Relaxed surfaces of TaKN18W6Si6 (C2/m)

Miller indices refer to the conventional cell with roughly a = 5.0 Å, b = 8.7 Å, c = 16.9 Å, beta = 95.7°. A slab's termination, or an adsorbate's site, needn't be the most stable one. Unless it was free, the lattice is the bulk crystal's, which may come from another functional.

A (001) slab (2 K, 36 N, 12 Si, 2 Ta and 12 W atoms), relaxed in r2SCAN:
64
Lattice="5.0017 0 0 0.0004 8.6631 0 0 0 32.7724" pbc="T T F"
K 4.152 1.448 7.898
N 4.996 0.012 10.266
N 2.507 1.444 10.28
N 4.996 2.875 10.275
N 2.502 4.325 10.28
N 0 5.775 10.285
N 2.503 7.225 10.289
Si 0.836 4.336 10.825
Si 3.335 5.773 10.825
Si 0.833 7.215 10.825
Si 0.837 1.442 10.858
Si 3.329 2.9 10.86
Si 3.332 8.652 10.86
N 0.842 4.324 12.534
N 3.328 5.765 12.536
N 0.825 7.235 12.535
N 3.348 0.005 12.552
N 0.83 1.433 12.55
N 3.33 2.893 12.552
W 4.159 1.46 13.823
W 1.657 2.873 13.817
W 4.188 4.333 13.812
W 1.657 5.791 13.805
W 4.159 7.201 13.812
W 1.686 8.661 13.817
N 0.813 1.407 15.069
N 3.314 2.926 15.068
N 0.877 4.334 15.062
N 3.312 5.738 15.06
N 0.812 7.254 15.062
N 3.377 8.66 15.068
Ta 0 0 16.386
Ta 2.501 4.332 16.386
N 1.625 0.003 17.704
N 4.19 1.409 17.711
N 1.69 2.925 17.712
N 4.125 4.329 17.711
N 1.689 5.737 17.705
N 4.189 7.256 17.704
W 0.843 7.203 18.95
W 3.316 0.002 18.955
W 0.843 1.462 18.961
W 3.345 2.872 18.967
W 0.815 4.33 18.961
W 3.345 5.791 18.955
N 4.177 1.428 20.238
N 1.674 2.898 20.236
N 4.16 4.339 20.238
N 1.672 5.77 20.22
N 4.173 7.23 20.222
N 1.655 8.658 20.22
Si 1.67 0.011 21.913
Si 4.169 1.448 21.947
Si 1.667 2.89 21.947
Si 4.166 4.327 21.947
Si 1.673 5.763 21.913
Si 4.165 7.221 21.914
N 2.5 1.438 22.483
N 0 2.888 22.487
N 2.5 4.338 22.493
N 0.006 5.788 22.498
N 2.495 7.219 22.493
N 0.006 8.651 22.506
K 0.85 7.215 24.874

A (13-1) slab (5 K, 90 N, 30 Si, 5 Ta and 30 W atoms), relaxed in r2SCAN:
160
Lattice="8.6631 0 0 2.8937 17.2933 0 0 0 29.367" pbc="T T F"
W 4.33 2.004 7.85
W 1.441 1.962 7.889
W 7.22 1.959 7.888
Si 2.899 5.179 8.135
Si 5.762 5.174 8.118
Si 8.661 5.177 8.124
N 8.659 3.386 8.236
N 2.892 3.383 8.281
N 5.772 3.379 8.284
N 2.944 0.869 8.743
N 5.716 0.869 8.745
N 8.662 0.929 8.679
N 1.444 5.67 9.045
N 7.214 5.691 9.041
K 5.76 9.094 9.019
N 4.333 5.699 9.063
Ta 7.229 16.897 10.025
W 8.661 2.33 10.249
W 2.856 2.322 10.265
W 5.806 2.327 10.265
N 4.35 10.827 10.519
N 7.212 10.808 10.512
N 10.119 10.852 10.513
Si 1.442 5.37 10.737
Si 4.33 5.379 10.749
Si 7.219 5.393 10.738
N 5.859 15.736 10.66
N 8.596 15.742 10.665
N 2.894 15.735 10.75
N 4.327 3.647 10.931
N 7.228 3.666 10.95
N 1.436 3.655 10.955
Si 2.903 11.463 11.046
Si 8.661 11.452 11.022
N 5.772 13.227 11.024
N 8.679 13.235 11.004
N 2.901 13.258 11.037
Si 5.785 11.446 11.093
N 1.402 1.201 11.243
N 4.332 1.196 11.212
N 7.259 1.205 11.242
N 2.88 5.97 11.533
N 5.775 5.966 11.53
N 8.668 5.986 11.527
W 4.401 14.515 11.506
W 10.053 14.511 11.504
W 7.226 14.555 11.643
K 1.452 8.663 11.953
Ta 2.892 17.114 12.106
W 1.462 2.599 12.771
W 4.331 2.607 12.751
W 7.199 2.601 12.769
N 2.894 11.199 12.925
N 8.673 11.207 12.921
N 5.782 11.214 12.952
N 4.295 15.978 13.071
N 10.155 15.977 13.071
Si 5.773 5.651 13.248
N 7.227 16.028 13.202
Si 2.889 5.654 13.257
Si 8.66 5.658 13.25
N 8.661 3.942 13.428
N 4.314 13.573 13.414
N 10.136 13.568 13.412
N 2.896 3.941 13.457
N 5.766 3.94 13.457
N 7.229 13.549 13.469
Si 4.327 11.828 13.602
Si 7.238 11.811 13.614
Si 10.116 11.817 13.6
N 2.92 1.459 13.748
N 5.742 1.46 13.747
N 8.661 1.48 13.683
N 1.442 6.255 13.997
N 4.334 6.278 13.99
N 7.215 6.257 14.001
W 5.766 14.889 14.095
W 8.687 14.889 14.094
W 2.894 14.926 14.172
Ta 4.331 0.242 14.683
K 5.778 8.888 14.683
W 8.663 2.85 15.195
W 2.87 2.888 15.273
W 5.79 2.887 15.272
N 4.341 11.52 15.366
N 7.223 11.498 15.377
N 10.115 11.521 15.37
N 5.815 16.316 15.62
N 8.637 16.317 15.619
N 2.895 16.296 15.684
Si 7.23 5.949 15.765
Si 1.441 5.96 15.767
Si 4.319 5.966 15.753
N 4.328 4.228 15.898
N 2.896 13.835 15.939
N 5.791 13.837 15.91
N 8.661 13.835 15.91
N 1.421 4.208 15.955
N 7.242 4.204 15.953
Si 2.897 12.119 16.117
Si 5.784 12.126 16.119
Si 8.667 12.123 16.11
N 4.33 1.749 16.165
N 1.402 1.799 16.296
N 7.261 1.798 16.296
N 2.884 6.569 16.446
N 5.774 6.563 16.415
N 8.663 6.577 16.442
W 4.357 15.175 16.598
W 7.226 15.169 16.616
W 10.095 15.178 16.596
Ta 8.664 0.663 17.261
K 10.105 9.114 17.414
W 4.331 3.221 17.724
N 2.888 11.791 17.84
N 5.782 11.81 17.837
N 8.677 11.807 17.834
W 1.503 3.266 17.863
W 7.155 3.261 17.861
N 4.298 16.572 18.125
N 10.155 16.575 18.124
N 7.225 16.581 18.155
N 5.785 4.55 18.343
N 8.656 4.519 18.33
Si 2.895 6.325 18.345
Si 5.771 6.331 18.274
Si 8.653 6.314 18.321
N 2.877 4.541 18.363
N 4.328 14.111 18.417
N 7.229 14.13 18.436
N 10.121 14.122 18.412
N 8.662 2.042 18.616
Si 4.337 12.384 18.629
Si 7.227 12.397 18.618
Si 10.115 12.406 18.63
N 2.961 2.034 18.702
N 5.697 2.041 18.707
N 7.207 6.95 18.848
N 1.437 6.925 18.854
N 4.344 6.969 18.855
W 2.895 15.447 19.118
W 5.751 15.45 19.102
W 8.701 15.455 19.102
Ta 4.327 0.879 19.342
K 5.797 8.683 20.348
N 4.343 12.086 20.326
N 7.223 12.078 20.304
N 10.113 12.106 20.322
N 5.84 16.908 20.622
N 8.612 16.908 20.624
N 2.895 16.847 20.688
N 2.898 14.391 21.131
N 5.785 14.398 21.083
N 8.665 14.394 21.086
Si 2.895 12.599 21.243
Si 5.795 12.603 21.249
Si 8.658 12.597 21.232
W 4.336 15.817 21.479
W 7.227 15.773 21.517
W 10.115 15.814 21.478

A (13-1) slab (5 K, 90 N, 30 Si, 5 Ta and 30 W atoms), relaxed in r2SCAN:
160
Lattice="8.6631 0 0 2.8937 17.2933 0 0 0 29.367" pbc="T T F"
N 8.664 1.1 6.891
W 1.42 1.859 7.867
W 7.242 1.856 7.869
W 4.33 1.955 7.852
Si 2.862 5.108 8.12
Si 5.793 5.104 8.093
Si 8.668 5.085 8.134
N 2.889 3.337 8.228
N 5.775 3.331 8.238
N 8.661 3.289 8.342
N 2.892 0.822 8.769
N 5.771 0.821 8.771
N 1.437 5.633 9.042
N 4.331 5.643 8.996
N 7.222 5.65 9.027
K 5.766 9.099 9.023
Ta 7.229 16.886 10.026
W 2.842 2.295 10.255
W 5.819 2.3 10.254
W 8.661 2.328 10.257
N 4.349 10.807 10.548
N 7.212 10.787 10.541
N 10.12 10.834 10.541
Si 1.441 5.357 10.732
Si 4.33 5.354 10.704
Si 7.22 5.379 10.725
N 2.894 15.719 10.747
N 5.86 15.716 10.669
N 8.595 15.723 10.674
N 1.435 3.646 10.948
N 4.327 3.623 10.9
N 7.23 3.658 10.942
Si 8.66 11.438 11.048
N 5.77 13.208 11.045
N 8.679 13.216 11.025
Si 5.786 11.431 11.12
Si 2.903 11.452 11.072
N 2.901 13.243 11.054
N 1.389 1.185 11.23
N 4.331 1.169 11.211
N 7.271 1.189 11.229
N 2.888 5.958 11.503
N 5.767 5.954 11.496
N 8.667 5.978 11.511
W 4.405 14.501 11.517
W 10.049 14.497 11.514
W 7.226 14.548 11.656
K 1.456 8.65 11.979
Ta 2.892 17.098 12.098
W 4.331 2.598 12.738
W 1.459 2.587 12.767
W 7.202 2.59 12.764
N 8.673 11.199 12.949
N 2.894 11.193 12.953
N 5.783 11.207 12.978
N 4.295 15.97 13.072
N 10.155 15.969 13.072
Si 2.894 5.647 13.231
Si 5.769 5.646 13.219
Si 8.659 5.651 13.233
N 7.226 16.022 13.208
N 2.896 3.935 13.439
N 5.765 3.935 13.437
N 8.661 3.937 13.417
N 4.314 13.568 13.43
N 10.136 13.564 13.428
N 7.229 13.544 13.486
Si 4.328 11.825 13.627
Si 7.238 11.808 13.639
Si 10.115 11.814 13.625
N 2.922 1.456 13.741
N 5.74 1.457 13.74
N 8.661 1.477 13.684
N 1.445 6.251 13.97
N 4.334 6.276 13.964
N 7.212 6.253 13.974
W 5.767 14.886 14.109
W 8.686 14.886 14.107
W 2.894 14.924 14.182
Ta 4.331 0.242 14.683
K 5.778 8.888 14.683
W 8.663 2.853 15.185
W 2.871 2.891 15.26
W 5.789 2.89 15.258
N 4.345 11.523 15.393
N 7.223 11.501 15.403
N 10.112 11.526 15.397
N 5.817 16.32 15.627
N 8.635 16.32 15.626
Si 1.442 5.963 15.742
Si 4.318 5.969 15.728
Si 7.229 5.951 15.74
N 2.895 16.3 15.683
N 1.421 4.213 15.939
N 4.328 4.233 15.881
N 7.242 4.208 15.937
N 5.791 13.841 15.93
N 8.66 13.841 15.928
N 2.896 13.84 15.95
Si 2.898 12.125 16.134
Si 5.787 12.131 16.148
Si 8.663 12.13 16.136
N 4.33 1.755 16.159
N 1.401 1.808 16.295
N 7.262 1.806 16.295
N 2.884 6.578 16.418
N 5.774 6.57 16.389
N 8.663 6.583 16.414
W 4.355 15.186 16.603
W 7.226 15.179 16.629
W 10.098 15.189 16.6
Ta 8.664 0.678 17.269
K 10.1 9.127 17.388
W 4.331 3.228 17.711
W 1.507 3.28 17.853
W 7.151 3.275 17.85
N 2.889 11.799 17.856
N 5.789 11.822 17.871
N 8.669 11.819 17.864
N 4.286 16.588 18.138
N 10.167 16.591 18.137
Si 5.77 6.346 18.247
N 7.225 16.607 18.156
N 8.656 4.534 18.313
N 2.877 4.56 18.342
N 5.786 4.569 18.322
Si 2.896 6.339 18.319
Si 8.653 6.325 18.295
N 4.327 14.119 18.425
N 10.122 14.13 18.419
N 7.229 14.153 18.467
N 8.663 2.058 18.62
Si 4.337 12.398 18.642
Si 10.115 12.42 18.635
N 2.962 2.054 18.693
N 5.696 2.06 18.698
Si 7.227 12.422 18.663
N 1.437 6.942 18.826
N 4.344 6.989 18.826
N 7.207 6.969 18.819
W 2.895 15.449 19.11
W 5.737 15.477 19.113
W 8.714 15.481 19.112
Ta 4.328 0.891 19.341
K 5.79 8.677 20.344
N 4.335 12.126 20.34
N 10.119 12.144 20.325
N 7.226 12.133 20.371
N 5.786 16.955 20.596
N 8.664 16.954 20.598
N 2.896 14.487 21.025
N 5.781 14.445 21.129
N 8.668 14.44 21.139
Si 2.889 12.692 21.233
Si 8.695 12.669 21.247
Si 5.764 12.673 21.274
W 7.226 15.822 21.515
W 4.314 15.921 21.498
W 10.137 15.918 21.5
N 2.893 16.677 22.476

A (13-3) slab (5 K, 90 N, 30 Si, 5 Ta and 30 W atoms), relaxed in r2SCAN with the first 44 atoms held:
160
Lattice="8.6631 0 0 2.8935 18.4605 0 0 0 27.3566" pbc="T T F"
Si 2.898 16.308 11.794
Si 5.783 16.31 11.799
Si 8.662 16.307 11.791
N 8.663 5.434 12.384
N 2.924 5.457 12.444
N 5.738 5.457 12.444
N 1.407 2.678 12.581
N 4.331 2.701 12.641
N 7.256 2.678 12.581
Si 4.326 10.288 13.231
Si 7.225 10.289 13.234
Si 10.105 10.286 13.226
N 1.432 0.324 13.51
N 4.333 0.33 13.526
N 7.229 0.325 13.512
W 2.872 7.225 13.532
W 5.789 7.227 13.532
W 8.662 7.216 13.509
N 2.888 16.356 13.561
N 5.781 16.368 13.565
N 8.673 16.365 13.558
Ta 4.331 4.52 13.678
K 10.109 13.75 13.678
W 2.873 1.813 13.825
W 5.79 1.814 13.824
W 8.663 1.823 13.848
N 1.433 8.715 13.845
N 4.329 8.709 13.831
N 7.23 8.715 13.847
N 2.882 11.135 13.799
N 5.775 11.132 13.791
N 8.667 11.143 13.796
Si 4.331 17.211 14.123
Si 7.229 17.212 14.125
Si 10.114 17.214 14.13
N 4.331 6.338 14.716
N 1.406 6.361 14.775
N 7.255 6.361 14.775
N 2.924 3.582 14.913
N 5.738 3.582 14.913
N 8.663 3.605 14.973
Si 2.893 11.193 15.566
Si 5.773 11.19 15.558
Si 8.658 11.192 15.563
N 2.91 3.789 7.78
N 5.747 3.791 7.779
K 10.064 12.537 7.961
N 4.334 0.912 8.057
Si 1.359 8.465 8.349
Si 7.303 8.476 8.363
Ta 4.327 2.793 8.794
N 4.329 6.649 8.784
N 4.332 17.164 8.844
W 2.742 5.203 8.893
W 5.92 5.202 8.891
Si 4.33 8.308 8.895
N 2.878 14.656 8.939
N 10.117 17.161 8.867
W 8.661 5.389 9.042
N 5.778 14.593 9.017
N 8.686 14.594 9
N 7.229 16.998 9.036
N 1.407 6.841 9.06
N 7.258 6.841 9.053
N 2.893 9.189 9.136
N 5.77 9.176 9.144
N 8.667 9.297 9.18
W 5.882 18.42 9.205
W 8.571 18.432 9.206
Si 4.338 15.326 9.346
W 2.893 18.32 9.268
Si 7.231 15.28 9.427
Si 10.106 15.345 9.399
N 4.329 4.488 10.05
N 2.93 1.73 10.198
N 5.733 1.732 10.202
N 8.664 1.784 10.215
N 1.449 4.501 10.209
N 7.213 4.498 10.208
Si 2.873 9.404 10.876
Si 5.79 9.381 10.881
Si 8.664 9.393 10.877
W 4.331 6.294 11.145
K 5.754 12.855 11.07
W 1.475 6.319 11.219
W 7.188 6.315 11.22
N 4.334 15.591 11.206
N 10.117 15.591 11.23
N 2.896 17.931 11.192
N 5.811 17.935 11.203
N 8.641 17.935 11.204
N 7.223 15.513 11.287
Ta 8.663 3.578 11.371
W 1.465 0.938 11.47
W 7.199 0.938 11.472
W 4.332 0.968 11.521
N 2.893 7.793 11.51
N 5.772 7.783 11.514
N 8.66 7.786 11.507
N 4.338 10.185 11.47
N 7.214 10.188 11.482
N 10.107 10.185 11.482
N 5.769 1.246 15.847
N 2.891 1.256 15.842
N 8.665 1.253 15.85
W 4.33 8.071 15.836
W 1.463 8.102 15.885
W 7.197 8.101 15.887
N 4.342 17.312 15.874
N 7.218 17.314 15.886
N 10.112 17.315 15.875
Ta 8.662 5.461 15.985
W 1.474 2.725 16.137
W 7.187 2.72 16.138
N 10.102 11.909 16.126
N 4.333 11.987 16.069
W 4.331 2.745 16.212
N 2.915 9.565 16.153
N 5.745 9.565 16.154
N 8.66 9.569 16.165
N 7.221 11.909 16.151
K 5.802 14.645 16.287
Si 2.892 18.107 16.479
Si 5.765 18.118 16.476
Si 8.682 18.096 16.481
N 1.449 4.541 17.148
N 7.213 4.538 17.147
N 8.661 7.255 17.142
N 2.929 7.307 17.154
N 5.732 7.309 17.159
N 4.333 4.551 17.307
Si 4.324 12.22 17.93
Si 7.217 12.174 18.01
Si 10.113 12.155 17.957
W 8.662 9.18 18.088
W 2.985 9.068 18.15
W 5.673 9.08 18.151
N 2.889 18.202 18.177
N 5.785 18.324 18.212
N 8.662 18.311 18.22
N 1.404 2.198 18.304
N 7.255 2.199 18.296
W 8.664 3.651 18.314
N 4.327 10.502 18.32
N 5.778 12.906 18.339
N 8.677 12.844 18.418
N 2.869 12.906 18.357
Si 4.332 0.732 18.462
W 2.742 3.837 18.465
W 5.92 3.836 18.463
N 7.223 10.336 18.513
N 10.101 10.339 18.49
N 4.333 2.39 18.573
Ta 4.335 6.247 18.562
Si 1.359 0.563 18.993
Si 7.303 0.574 19.008
N 4.328 8.127 19.3
K 10.155 14.963 19.396
N 2.915 5.248 19.578
N 5.752 5.25 19.576

A (11-1) slab (3 K, 54 N, 18 Si, 3 Ta and 18 W atoms), relaxed in r2SCAN:
96
Lattice="5.0017 0 0 1.6707 17.454 0 0 0 28.9914" pbc="T T F"
N 4.299 3.768 7.997
N 2.468 6.084 8.002
Si 3.921 5.363 8.211
W 0.657 2.466 8.512
N 4.279 1.192 8.657
N 2.39 16.092 9.022
N 2.382 13.439 9.073
W 6.016 14.833 9.23
Si 1.617 5.647 9.367
N 4.947 6.189 9.379
K 5.807 8.908 9.52
W 3.228 2.654 9.748
N 1.619 3.941 9.656
N 4.216 11.199 9.741
Si 2.77 11.99 9.75
N 1.609 1.453 10.036
Ta 5.002 0.137 10.306
N 5.066 16.215 10.415
W 3.442 14.988 10.473
N 5.05 13.712 10.737
N 2.42 6.377 10.807
Si 4.086 5.837 10.868
N 4.11 4.125 11.047
Si 5.066 11.994 10.959
N 1.74 11.489 11.089
W 0.806 2.889 11.292
N 4.119 1.651 11.39
N 2.55 16.405 11.765
W 5.866 15.193 12.018
N 2.56 13.938 12.129
N 4.932 6.568 12.219
Si 1.599 6.034 12.283
Si 2.582 12.25 12.433
N 1.619 4.339 12.54
N 4.246 11.706 12.538
W 3.294 3.085 12.674
N 1.653 1.844 12.92
N 5.019 16.652 13.291
W 3.377 15.392 13.401
N 2.435 6.78 13.641
N 5.055 14.153 13.62
Si 4.097 6.212 13.707
N 1.745 11.915 13.941
Si 5.077 12.464 13.852
N 4.106 4.531 13.956
W 0.769 3.277 14.134
N 4.084 2.048 14.309
Ta 2.501 0.718 14.496
K 3.336 9.445 14.496
N 2.588 16.843 14.682
W 5.903 15.613 14.858
N 2.566 14.359 15.035
Si 1.595 6.426 15.139
N 4.927 6.976 15.051
Si 2.575 12.679 15.285
N 1.617 4.737 15.371
N 4.237 12.11 15.351
W 3.295 3.498 15.59
N 1.653 2.239 15.7
N 5.019 17.046 16.071
W 3.378 15.805 16.318
N 2.426 7.184 16.454
N 5.053 14.551 16.451
Si 4.09 6.641 16.558
Si 5.073 12.856 16.708
N 1.74 12.322 16.772
N 4.112 4.953 16.863
W 0.806 3.698 16.973
N 4.122 2.485 17.227
N 2.553 17.239 17.601
W 5.867 16.001 17.699
N 4.932 7.402 17.903
N 2.562 14.765 17.944
Si 1.606 6.896 18.033
Si 2.586 13.053 18.123
N 4.252 12.514 18.184
N 1.622 5.178 18.254
W 3.23 3.902 18.519
N 1.606 2.675 18.576
Ta 5.001 1.299 18.686
N 5.063 17.437 18.955
Si 3.902 6.9 19.241
W 3.444 16.236 19.243
N 2.456 7.691 19.251
N 5.053 14.949 19.335
K 5.867 9.982 19.471
N 1.725 12.701 19.613
Si 5.055 13.244 19.625
W 0.656 4.057 19.761
N 4.29 5.451 19.918
N 4.282 2.799 19.97
N 0.722 0.244 20.335
W 6.015 16.424 20.479
Si 2.751 13.527 20.781
N 4.204 12.806 20.989
N 2.373 15.122 20.995

A (111) slab (3 K, 54 N, 18 Si, 3 Ta and 18 W atoms), relaxed in r2SCAN:
96
Lattice="5.0017 0 0 1.671 18.1535 0 0 0 30.4047" pbc="T T F"
N 4.216 12.722 7.842
Si 2.752 13.328 8.201
N 2.375 14.945 8.293
W 6.005 16.113 9.005
N 1.734 12.322 9.201
Si 5.06 12.811 9.268
N 2.394 17.357 9.372
N 5.06 14.463 9.879
N 4.249 1.661 10.231
W 3.449 15.718 10.193
W 0.528 2.953 10.631
N 4.247 11.878 10.573
K 1.593 8.607 10.664
Si 2.584 12.386 10.72
N 5.07 16.856 10.688
N 4.273 4.31 10.89
N 2.563 14.044 11.213
Ta 1.712 18.06 11.171
N 1.602 1.312 11.49
Si 4.054 5.919 11.52
W 5.869 15.215 11.669
N 2.467 6.39 11.8
W 3.23 2.449 11.867
N 1.737 11.421 11.922
N 2.565 16.419 11.997
Si 5.068 11.943 12.082
N 1.641 3.686 12.281
N 5.06 13.57 12.638
N 4.117 0.858 12.828
Si 1.634 5.366 12.809
W 3.383 14.771 12.995
N 4.976 5.833 13.092
W 0.796 2.002 13.284
N 4.24 10.984 13.285
Si 2.574 11.482 13.457
N 5.024 15.95 13.457
N 4.109 3.204 13.641
N 2.568 13.115 13.99
Si 4.106 4.839 14.202
N 1.643 0.331 14.28
N 2.44 5.318 14.417
W 5.911 14.325 14.396
W 3.282 1.554 14.627
N 1.727 10.53 14.65
Si 5.062 11.046 14.824
N 2.591 15.5 14.785
N 1.609 2.727 15.048
K 0.835 7.7 15.202
Ta 4.172 16.777 15.202
N 5.064 12.673 15.357
Si 1.61 4.355 15.581
N 5.753 18.054 15.62
N 4.945 4.87 15.755
W 3.391 13.846 15.778
W 0.762 1.075 16.009
N 4.232 10.082 15.988
N 5.029 15.07 16.125
Si 2.567 10.562 16.203
N 4.105 2.285 16.414
N 2.564 12.197 16.764
Si 4.098 3.918 16.948
N 3.319 17.603 16.948
N 2.433 4.417 17.12
W 5.876 13.398 17.12
N 1.696 9.567 17.313
W 3.289 0.63 17.41
Si 5.038 10.034 17.596
N 2.556 14.543 17.576
N 1.612 1.83 17.767
N 5.031 11.714 18.124
Si 1.604 3.457 18.322
N 5.778 17.135 18.408
N 4.935 3.979 18.482
W 3.443 12.952 18.538
N 4.206 9.01 18.605
W 0.804 0.185 18.736
Si 2.619 9.482 18.884
N 5.07 14.089 18.915
N 4.109 1.356 19.192
Ta 1.629 15.494 19.233
N 2.4 11.09 19.515
Si 4.089 3.015 19.685
K 5.08 6.793 19.74
N 3.273 16.698 19.717
N 2.425 3.523 19.832
W 6.144 12.447 19.774
N 2.423 13.739 20.173
W 4.894 17.836 20.212
N 1.613 0.937 20.525
N 5.95 16.197 21.033
Si 1.612 2.589 21.137
N 4.938 3.078 21.204
W 2.338 17.441 21.4
N 4.298 0.455 22.112
Si 3.921 2.072 22.204
N 2.457 2.678 22.562

A (100) slab (5 K, 90 N, 30 Si, 5 Ta and 30 W atoms), relaxed in r2SCAN:
160
Lattice="8.6634 0 0 0 17.2923 0 0 0 29.3637" pbc="T T F"
W 0 15.053 7.845
W 2.889 15.1 7.883
W 5.774 15.1 7.883
Si 1.429 11.88 8.128
Si 4.332 11.885 8.097
Si 7.234 11.88 8.128
N 4.332 13.677 8.229
N 1.444 13.677 8.274
N 7.22 13.677 8.274
N 4.332 16.13 8.675
N 1.386 16.19 8.737
N 7.277 16.19 8.737
K 4.332 7.914 8.994
N 2.889 11.369 9.032
N 5.774 11.369 9.032
N 0 11.38 9.062
Ta 0 0.163 10.022
W 4.332 14.723 10.243
W 1.477 14.736 10.259
W 7.186 14.736 10.259
N 0 6.224 10.51
N 2.907 6.226 10.52
N 5.757 6.226 10.52
N 1.368 1.316 10.665
N 7.296 1.316 10.665
Si 0 11.701 10.742
Si 2.888 11.664 10.73
Si 5.775 11.664 10.73
N 4.332 1.327 10.751
N 0 13.422 10.929
N 2.892 13.391 10.944
N 5.771 13.391 10.944
N 1.462 3.821 11.005
N 7.202 3.821 11.005
Si 1.449 5.604 11.025
Si 7.215 5.604 11.025
N 4.332 3.806 11.064
Si 4.332 5.601 11.117
N 0 15.863 11.208
N 2.93 15.852 11.237
N 5.734 15.852 11.237
W 2.826 2.545 11.51
W 5.837 2.545 11.51
N 1.438 11.087 11.525
N 4.332 11.075 11.515
N 7.225 11.087 11.525
W 0 2.501 11.644
K 0 8.406 11.958
Ta 4.332 17.235 12.103
W 0 14.451 12.748
W 2.868 14.455 12.763
W 5.795 14.455 12.763
N 1.443 5.848 12.927
N 7.221 5.848 12.927
N 4.332 5.851 12.959
N 2.931 1.076 13.073
N 5.733 1.076 13.073
N 0 1.029 13.202
Si 1.445 11.402 13.25
Si 4.332 11.402 13.233
Si 7.218 11.402 13.25
N 2.907 3.483 13.419
N 5.756 3.483 13.419
N 4.332 13.116 13.42
N 0 3.51 13.47
N 1.437 13.114 13.451
N 7.227 13.114 13.451
Si 2.878 5.228 13.607
Si 5.785 5.228 13.607
Si 0 5.255 13.617
N 1.411 15.596 13.744
N 4.332 15.574 13.676
N 7.252 15.596 13.744
N 0 10.779 13.978
N 2.892 10.799 13.992
N 5.771 10.799 13.992
W 1.459 2.166 14.096
W 7.204 2.166 14.096
W 4.332 2.126 14.176
K 4.332 8.166 14.682
Ta 0 16.812 14.682
W 4.332 14.205 15.187
W 1.459 14.166 15.267
W 7.204 14.166 15.267
N 2.892 5.533 15.372
N 5.771 5.533 15.372
N 0 5.553 15.386
N 1.411 0.736 15.62
N 7.252 0.736 15.62
N 4.332 0.758 15.687
Si 0 11.077 15.747
Si 2.878 11.104 15.757
Si 5.785 11.104 15.757
N 1.437 3.218 15.912
N 4.332 3.216 15.944
N 7.227 3.218 15.912
N 0 12.822 15.894
N 2.907 12.849 15.945
N 5.756 12.849 15.945
Si 1.445 4.93 16.114
Si 4.332 4.93 16.131
Si 7.218 4.93 16.114
N 0 15.303 16.162
N 2.931 15.256 16.291
N 5.733 15.256 16.291
N 1.443 10.484 16.437
N 4.332 10.481 16.405
N 7.221 10.484 16.437
W 0 1.881 16.616
W 2.868 1.877 16.601
W 5.795 1.877 16.601
Ta 4.332 16.389 17.261
K 0 7.926 17.406
W 0 13.831 17.72
N 1.438 5.244 17.839
N 7.225 5.244 17.839
N 4.332 5.257 17.849
W 2.826 13.787 17.853
W 5.837 13.787 17.853
N 2.93 0.48 18.126
N 5.734 0.48 18.126
N 0 0.469 18.155
Si 4.332 10.731 18.246
Si 1.449 10.728 18.339
Si 7.215 10.728 18.339
N 4.332 12.526 18.299
N 0 2.909 18.435
N 2.892 2.941 18.42
N 5.771 2.941 18.42
N 1.462 12.511 18.359
N 7.202 12.511 18.359
Si 0 4.631 18.622
Si 2.888 4.668 18.634
Si 5.775 4.668 18.634
N 4.332 15.005 18.613
N 1.368 15.016 18.698
N 7.296 15.016 18.698
N 2.907 10.106 18.843
N 5.757 10.106 18.843
N 0 10.108 18.853
W 1.477 1.596 19.104
W 4.332 1.609 19.121
W 7.186 1.596 19.104
Ta 0 16.169 19.341
N 0 4.952 20.302
N 2.889 4.963 20.332
N 5.774 4.963 20.332
K 4.332 8.418 20.37
N 1.386 0.142 20.627
N 7.277 0.142 20.627
N 4.332 0.202 20.689
N 1.444 2.655 21.09
N 4.332 2.655 21.135
N 7.22 2.655 21.09
Si 1.429 4.452 21.235
Si 7.234 4.452 21.235
Si 4.332 4.447 21.267
W 2.889 1.232 21.48
W 5.774 1.232 21.48
W 0 1.279 21.519
